Relaxed structures from a DFT study of Mo(CO)4 adsorbed on Mo(111)

They can include metastable forms and reference structures, such as a clean host or a free molecule. Learned potentials proposed many of the starting structures, and made any amorphous part.

A slab (C4Mo85O4), relaxed in rev-vdW-DF2 with the first 42 atoms held:
93
Lattice="11.7814 0 0 -5.8907 10.203 0 0 0 27.5" pbc="T T F"
Mo 9.257 0.486 6
Mo 1.683 1.943 6
Mo 5.891 3.401 6
Mo -1.683 4.859 6
Mo 2.525 6.316 6
Mo 6.732 7.774 6
Mo -0.841 9.231 6
Mo 6.732 0.972 6.909
Mo -0.841 2.429 6.909
Mo 3.366 3.887 6.909
Mo 7.574 5.344 6.909
Mo 0 6.802 6.909
Mo 4.208 8.26 6.909
Mo -3.366 9.717 6.909
Mo 0 0 7.818
Mo 4.208 1.458 7.818
Mo 8.415 2.915 7.818
Mo 0.842 4.373 7.818
Mo 5.049 5.83 7.818
Mo -2.525 7.288 7.818
Mo 1.683 8.745 7.818
Mo 9.257 0.486 8.727
Mo 1.683 1.943 8.727
Mo 5.891 3.401 8.727
Mo -1.683 4.859 8.727
Mo 2.525 6.316 8.727
Mo 6.732 7.774 8.727
Mo -0.841 9.231 8.727
Mo 6.732 0.972 9.636
Mo -0.841 2.429 9.636
Mo 3.366 3.887 9.636
Mo 7.574 5.344 9.636
Mo 0 6.802 9.636
Mo 4.208 8.26 9.636
Mo -3.366 9.717 9.636
Mo 0 0 10.545
Mo 4.208 1.458 10.545
Mo 8.415 2.915 10.545
Mo 0.842 4.373 10.545
Mo 5.049 5.83 10.545
Mo -2.525 7.288 10.545
Mo 1.683 8.745 10.545
Mo 9.251 0.493 11.469
Mo 1.683 1.944 11.466
Mo 5.896 3.4 11.457
Mo -1.684 4.857 11.469
Mo 2.522 6.324 11.469
Mo 6.732 7.767 11.47
Mo -0.844 9.226 11.473
Mo 6.724 0.984 12.362
Mo -0.837 2.426 12.373
Mo 3.374 3.881 12.397
Mo 7.561 5.326 12.361
Mo -0.002 6.8 12.396
Mo 4.194 8.263 12.395
Mo -3.372 9.707 12.4
Mo 4.21 1.439 13.285
Mo 8.406 2.915 13.342
Mo 0.861 4.382 13.297
Mo 5.052 5.839 13.288
Mo -2.548 7.251 13.319
Mo 1.66 8.769 13.309
Mo -5.89 10.2 13.296
Mo 9.246 0.501 14.21
Mo 1.693 1.945 14.247
Mo 5.897 3.391 14.213
Mo -1.695 4.827 14.208
Mo 6.709 7.787 14.218
Mo -0.886 9.213 14.223
Mo 2.524 6.326 14.266
Mo -0.806 2.427 15.008
Mo -0.02 6.817 15.027
Mo 4.164 8.299 15.024
Mo -3.388 9.664 15.035
Mo 6.704 0.964 15.069
Mo 3.374 3.882 15.065
Mo 7.551 5.347 15.075
Mo 11.753 0.016 15.748
Mo 4.125 1.472 15.791
Mo 0.825 4.389 15.753
Mo 4.952 5.825 15.788
Mo -2.506 7.228 15.825
Mo 1.683 8.762 15.819
Mo 8.629 2.863 16.075
C 7.444 1.506 17.014
Mo 6.099 3.354 16.968
C 8.007 4.559 17.02
O 7.203 0.23 17.172
O 8.28 5.833 17.169
C 4.847 2.137 17.958
C 5.386 4.942 17.959
O 4.182 1.414 18.615
O 5.047 5.868 18.609

A slab (C4Mo85O4), relaxed in rev-vdW-DF2 with the first 42 atoms held:
93
Lattice="11.7814 0 0 -5.8907 10.203 0 0 0 27.5" pbc="T T F"
Mo 9.257 0.486 6
Mo 1.683 1.943 6
Mo 5.891 3.401 6
Mo -1.683 4.859 6
Mo 2.525 6.316 6
Mo 6.732 7.774 6
Mo -0.841 9.231 6
Mo 6.732 0.972 6.909
Mo -0.841 2.429 6.909
Mo 3.366 3.887 6.909
Mo 7.574 5.344 6.909
Mo 0 6.802 6.909
Mo 4.208 8.26 6.909
Mo -3.366 9.717 6.909
Mo 0 0 7.818
Mo 4.208 1.458 7.818
Mo 8.415 2.915 7.818
Mo 0.842 4.373 7.818
Mo 5.049 5.83 7.818
Mo -2.525 7.288 7.818
Mo 1.683 8.745 7.818
Mo 9.257 0.486 8.727
Mo 1.683 1.943 8.727
Mo 5.891 3.401 8.727
Mo -1.683 4.859 8.727
Mo 2.525 6.316 8.727
Mo 6.732 7.774 8.727
Mo -0.841 9.231 8.727
Mo 6.732 0.972 9.636
Mo -0.841 2.429 9.636
Mo 3.366 3.887 9.636
Mo 7.574 5.344 9.636
Mo 0 6.802 9.636
Mo 4.208 8.26 9.636
Mo -3.366 9.717 9.636
Mo 0 0 10.545
Mo 4.208 1.458 10.545
Mo 8.415 2.915 10.545
Mo 0.842 4.373 10.545
Mo 5.049 5.83 10.545
Mo -2.525 7.288 10.545
Mo 1.683 8.745 10.545
Mo 9.253 0.482 11.47
Mo 1.681 1.944 11.467
Mo 5.893 3.403 11.47
Mo -1.688 4.867 11.456
Mo 2.528 6.317 11.47
Mo 6.734 7.774 11.47
Mo -0.845 9.225 11.469
Mo 6.734 0.953 12.394
Mo -0.846 2.437 12.4
Mo 3.372 3.883 12.401
Mo 7.587 5.34 12.363
Mo -0.011 6.785 12.361
Mo 4.204 8.253 12.392
Mo -3.372 9.717 12.374
Mo 11.756 0.012 13.299
Mo 4.202 1.461 13.295
Mo 8.396 2.914 13.283
Mo 0.848 4.385 13.284
Mo 5.084 5.826 13.319
Mo -2.527 7.285 13.342
Mo 1.668 8.716 13.309
Mo 1.669 1.955 14.248
Mo 5.879 3.377 14.221
Mo -1.693 4.87 14.216
Mo 2.551 6.288 14.22
Mo 6.749 7.775 14.21
Mo -0.863 9.215 14.205
Mo 9.238 0.486 14.26
Mo 6.711 0.916 15.02
Mo 3.408 3.894 15.037
Mo 4.194 8.236 15.025
Mo -3.393 9.751 15.01
Mo -0.855 2.44 15.066
Mo 7.571 5.325 15.075
Mo 0.011 6.788 15.069
Mo 4.194 1.423 15.744
Mo 8.451 2.837 15.79
Mo 0.852 4.302 15.787
Mo 5.074 5.878 15.83
Mo 1.653 8.74 15.817
Mo 5.863 10.182 15.751
Mo -2.605 7.501 16.073
Mo -1.764 5.067 16.97
C 8.013 6.127 17.02
C -0.836 7.145 17.015
O 6.776 5.722 17.171
O 0.388 7.582 17.166
C 8.975 3.666 17.949
C -0.088 4.583 17.957
O 8.322 2.906 18.578
O 0.873 4.364 18.61

A slab (C4Mo85O4), relaxed in rev-vdW-DF2 with the first 42 atoms held:
93
Lattice="11.7814 0 0 -5.8907 10.203 0 0 0 27.5" pbc="T T F"
Mo 9.257 0.486 6
Mo 1.683 1.943 6
Mo 5.891 3.401 6
Mo -1.683 4.859 6
Mo 2.525 6.316 6
Mo 6.732 7.774 6
Mo -0.841 9.231 6
Mo 6.732 0.972 6.909
Mo -0.841 2.429 6.909
Mo 3.366 3.887 6.909
Mo 7.574 5.344 6.909
Mo 0 6.802 6.909
Mo 4.208 8.26 6.909
Mo -3.366 9.717 6.909
Mo 0 0 7.818
Mo 4.208 1.458 7.818
Mo 8.415 2.915 7.818
Mo 0.842 4.373 7.818
Mo 5.049 5.83 7.818
Mo -2.525 7.288 7.818
Mo 1.683 8.745 7.818
Mo 9.257 0.486 8.727
Mo 1.683 1.943 8.727
Mo 5.891 3.401 8.727
Mo -1.683 4.859 8.727
Mo 2.525 6.316 8.727
Mo 6.732 7.774 8.727
Mo -0.841 9.231 8.727
Mo 6.732 0.972 9.636
Mo -0.841 2.429 9.636
Mo 3.366 3.887 9.636
Mo 7.574 5.344 9.636
Mo 0 6.802 9.636
Mo 4.208 8.26 9.636
Mo -3.366 9.717 9.636
Mo 0 0 10.545
Mo 4.208 1.458 10.545
Mo 8.415 2.915 10.545
Mo 0.842 4.373 10.545
Mo 5.049 5.83 10.545
Mo -2.525 7.288 10.545
Mo 1.683 8.745 10.545
Mo 9.261 0.473 11.47
Mo 1.679 1.952 11.483
Mo 5.884 3.402 11.467
Mo -1.677 4.854 11.461
Mo 2.53 6.311 11.48
Mo 6.714 7.777 11.463
Mo -0.842 9.238 11.462
Mo 7.582 5.335 12.342
Mo -0.001 6.795 12.342
Mo 6.735 0.965 12.382
Mo -0.831 2.423 12.416
Mo 3.356 3.911 12.39
Mo 4.184 8.241 12.378
Mo -3.374 9.735 12.387
Mo 4.192 1.484 13.307
Mo 8.426 2.882 13.297
Mo 0.862 4.381 13.343
Mo 5.039 5.829 13.347
Mo -2.553 7.313 13.254
Mo 1.685 8.726 13.306
Mo 5.859 10.177 13.329
Mo 9.243 0.483 14.228
Mo 5.893 3.415 14.176
Mo -1.693 4.823 14.201
Mo 6.712 7.765 14.166
Mo -0.84 9.268 14.217
Mo 1.652 1.959 14.26
Mo 2.549 6.316 14.293
Mo 6.727 0.969 15.024
Mo 7.655 5.32 14.959
Mo -0.203 6.858 14.977
Mo -3.382 9.731 15.014
Mo -0.834 2.417 15.067
Mo 3.37 3.881 15.124
Mo 4.177 8.268 15.132
Mo 4.244 1.449 15.806
Mo 8.386 2.892 15.757
Mo -2.617 7.318 15.755
Mo -5.86 10.158 15.83
Mo 0.801 4.544 15.865
Mo 1.649 8.751 15.882
Mo 5.424 5.766 16.047
C 1.034 6.692 16.602
C 4.324 4.361 17.041
C 4.734 7.429 17.044
Mo 3.02 6.037 17.084
O 4.113 3.069 17.16
O 4.957 8.724 17.183
O 1.408 7.497 17.613
C 2.059 4.643 18.185
O 1.592 3.807 18.852

A slab (C4Mo85O4), relaxed in rev-vdW-DF2 with the first 42 atoms held:
93
Lattice="11.7814 0 0 -5.8907 10.203 0 0 0 27.5" pbc="T T F"
Mo 9.257 0.486 6
Mo 1.683 1.943 6
Mo 5.891 3.401 6
Mo -1.683 4.859 6
Mo 2.525 6.316 6
Mo 6.732 7.774 6
Mo -0.841 9.231 6
Mo 6.732 0.972 6.909
Mo -0.841 2.429 6.909
Mo 3.366 3.887 6.909
Mo 7.574 5.344 6.909
Mo 0 6.802 6.909
Mo 4.208 8.26 6.909
Mo -3.366 9.717 6.909
Mo 0 0 7.818
Mo 4.208 1.458 7.818
Mo 8.415 2.915 7.818
Mo 0.842 4.373 7.818
Mo 5.049 5.83 7.818
Mo -2.525 7.288 7.818
Mo 1.683 8.745 7.818
Mo 9.257 0.486 8.727
Mo 1.683 1.943 8.727
Mo 5.891 3.401 8.727
Mo -1.683 4.859 8.727
Mo 2.525 6.316 8.727
Mo 6.732 7.774 8.727
Mo -0.841 9.231 8.727
Mo 6.732 0.972 9.636
Mo -0.841 2.429 9.636
Mo 3.366 3.887 9.636
Mo 7.574 5.344 9.636
Mo 0 6.802 9.636
Mo 4.208 8.26 9.636
Mo -3.366 9.717 9.636
Mo 0 0 10.545
Mo 4.208 1.458 10.545
Mo 8.415 2.915 10.545
Mo 0.842 4.373 10.545
Mo 5.049 5.83 10.545
Mo -2.525 7.288 10.545
Mo 1.683 8.745 10.545
Mo 9.252 0.488 11.469
Mo 1.69 1.943 11.47
Mo 5.884 3.394 11.455
Mo -1.677 4.855 11.468
Mo 2.522 6.321 11.472
Mo 6.733 7.772 11.468
Mo -0.844 9.232 11.471
Mo 6.725 0.983 12.364
Mo -0.83 2.433 12.393
Mo 3.379 3.882 12.361
Mo 7.563 5.33 12.397
Mo 0.001 6.8 12.393
Mo 4.202 8.264 12.401
Mo -3.368 9.711 12.376
Mo 4.205 1.454 13.343
Mo 8.417 2.9 13.285
Mo 0.868 4.375 13.309
Mo 5.03 5.829 13.283
Mo -2.531 7.26 13.296
Mo 1.659 8.775 13.318
Mo 5.884 10.196 13.297
Mo 9.272 0.496 14.22
Mo 1.692 1.939 14.21
Mo 5.875 3.387 14.213
Mo 2.524 6.354 14.219
Mo 6.716 7.758 14.248
Mo -0.867 9.246 14.214
Mo -1.683 4.847 14.256
Mo -0.795 2.438 15.02
Mo 0.012 6.802 15.026
Mo 4.168 8.294 15.034
Mo -3.393 9.673 15.011
Mo 6.741 0.979 15.075
Mo 3.361 3.905 15.07
Mo 7.558 5.327 15.062
Mo 0.018 0.004 15.749
Mo 8.447 2.993 15.795
Mo 0.845 4.355 15.82
Mo 5.089 5.878 15.787
Mo -2.513 7.274 15.751
Mo 1.612 8.746 15.825
Mo 4.043 1.286 16.072
C 5.814 0.957 17.017
C 3.465 2.992 17.016
Mo 5.733 3.226 16.97
O 6.783 0.09 17.174
O 2.476 3.836 17.166
C 7.466 3.022 17.95
C 5.3 4.919 17.95
O 8.452 2.831 18.575
O 4.99 5.869 18.582

A slab (C4Mo85O4), relaxed in rev-vdW-DF2 with the first 42 atoms held:
93
Lattice="11.7814 0 0 -5.8907 10.203 0 0 0 27.5" pbc="T T F"
Mo 9.257 0.486 6
Mo 1.683 1.943 6
Mo 5.891 3.401 6
Mo -1.683 4.859 6
Mo 2.525 6.316 6
Mo 6.732 7.774 6
Mo -0.841 9.231 6
Mo 6.732 0.972 6.909
Mo -0.841 2.429 6.909
Mo 3.366 3.887 6.909
Mo 7.574 5.344 6.909
Mo 0 6.802 6.909
Mo 4.208 8.26 6.909
Mo -3.366 9.717 6.909
Mo 0 0 7.818
Mo 4.208 1.458 7.818
Mo 8.415 2.915 7.818
Mo 0.842 4.373 7.818
Mo 5.049 5.83 7.818
Mo -2.525 7.288 7.818
Mo 1.683 8.745 7.818
Mo 9.257 0.486 8.727
Mo 1.683 1.943 8.727
Mo 5.891 3.401 8.727
Mo -1.683 4.859 8.727
Mo 2.525 6.316 8.727
Mo 6.732 7.774 8.727
Mo -0.841 9.231 8.727
Mo 6.732 0.972 9.636
Mo -0.841 2.429 9.636
Mo 3.366 3.887 9.636
Mo 7.574 5.344 9.636
Mo 0 6.802 9.636
Mo 4.208 8.26 9.636
Mo -3.366 9.717 9.636
Mo 0 0 10.545
Mo 4.208 1.458 10.545
Mo 8.415 2.915 10.545
Mo 0.842 4.373 10.545
Mo 5.049 5.83 10.545
Mo -2.525 7.288 10.545
Mo 1.683 8.745 10.545
Mo 9.266 0.489 11.469
Mo 1.682 1.941 11.466
Mo 5.898 3.402 11.462
Mo -1.689 4.867 11.473
Mo 2.518 6.314 11.461
Mo 6.726 7.771 11.475
Mo -0.845 9.23 11.462
Mo 4.211 8.259 12.337
Mo 6.74 0.948 12.391
Mo -0.852 2.426 12.402
Mo 3.355 3.876 12.372
Mo 7.57 5.352 12.417
Mo -0.012 6.804 12.405
Mo -3.364 9.712 12.365
Mo 4.229 1.458 13.271
Mo 8.402 2.918 13.301
Mo 0.803 4.39 13.297
Mo 5.032 5.825 13.273
Mo -2.537 7.3 13.316
Mo 1.693 8.732 13.267
Mo 5.893 10.179 13.297
Mo 9.261 0.47 14.246
Mo 1.645 1.959 14.248
Mo 5.887 3.385 14.243
Mo 2.508 6.314 14.207
Mo -1.709 4.888 14.297
Mo 6.738 7.753 14.282
Mo -0.801 9.189 14.264
Mo 6.743 0.902 15.026
Mo -0.873 2.43 15.027
Mo 3.31 3.86 14.973
Mo 4.16 8.217 15.025
Mo -3.274 9.816 14.996
Mo 7.547 5.325 15.072
Mo 0 6.819 15.07
Mo 4.248 1.494 15.744
Mo 8.393 2.897 15.747
Mo 0.806 4.383 15.747
Mo 0.06 0.002 15.796
Mo 4.972 5.64 15.795
Mo -2.604 7.249 15.872
Mo 1.688 8.751 15.921
C -4.293 8.791 16.519
C 3.773 8.298 17.158
Mo 5.758 7.72 17.281
O -3.812 8.009 17.505
O 2.703 8.571 17.766
C 5.348 5.952 18.175
O 5.116 4.994 18.811
C 5.337 8.515 19.08
O 5.003 8.958 20.091
